Trigonal Sr3Zn3SiGe2 from first principles

Sr3Zn3SiGe2 was derived from LaZnSi (P-6m2; itself a constructed crystal) by replacing La by Sr, then replacing 66.7% of the Si by Ge in an ordered pattern.

How was it computed?
We optimised the atoms and lattice with plane-wave r2SCAN in our DFT code, keeping the symmetry. For comparison we relaxed it with the hybrid HSE06 (our DFT code) and PBEsol (our DFT code).

Computing times, on virtual CPUs of a shared AMD EPYC server
Method | k-points | One run
r2SCAN (our DFT code) | 6×6×6 | 81 s on 1 CPU
PBEsol (our DFT code) | 6×6×6 | 49 s on 1 CPU
r2SCAN+D3(BJ) (GPAW) | 6×6×6 | not given
HSE06 (our DFT code) | 6×6×6 | 99 s on 8 CPUs
One run is the wall time to compute the 9-atom cell from scratch, at fixed geometry with those k-points, plus any analysis of its bands, orbitals and charges, which differs between methods.

HSE06 tends to make a metal's bands too wide and its moments too large, so a GGA is often nearer to measurement. The density of states is a broadened average over interpolated bands, and can be 20% or more from the value at the Fermi level itself.

What does the calculation predict?
Formation energy (eV/atom): r2SCAN gives −0.566, HSE06 gives −0.494, PBEsol gives −0.495
Volume per atom (Å³): r2SCAN gives 24.42, HSE06 gives 24.85, PBEsol gives 23.74
Bulk modulus (GPa): r2SCAN gives 53, HSE06 gives 49, PBEsol gives 53
Density of states within 0.4 eV of E_F (states/eV per atom): r2SCAN gives 0.30, HSE06 gives 0.24, PBEsol gives 0.37
Shear modulus (GPa): r2SCAN gives 39, HSE06 gives 37, PBEsol gives 38
Debye temperature from elasticity (K): r2SCAN gives 323, HSE06 gives 316, PBEsol gives 317

It has no band gap in r2SCAN, and the states at the Fermi level are mainly Ge p, Zn p and Sr d. It has none in HSE06 either.

What is known of its stability?
At 0 K, PBEsol finds no imaginary vibration at the zone centre.

Where are the atoms?
data_Sr3Zn3SiGe2
_symmetry_space_group_name_H-M 'R32'
_symmetry_Int_Tables_number 155
_cell_length_a 7.392
_cell_length_b 7.392
_cell_length_c 13.935
_cell_angle_alpha 90
_cell_angle_beta 90
_cell_angle_gamma 120
loop_
_atom_site_label
_atom_site_fract_x
_atom_site_fract_y
_atom_site_fract_z
Ge1 0 0 0.1669
Si1 0 0 0.5
Zn1 0 0.6714 0.5
Sr1 0 0.333 0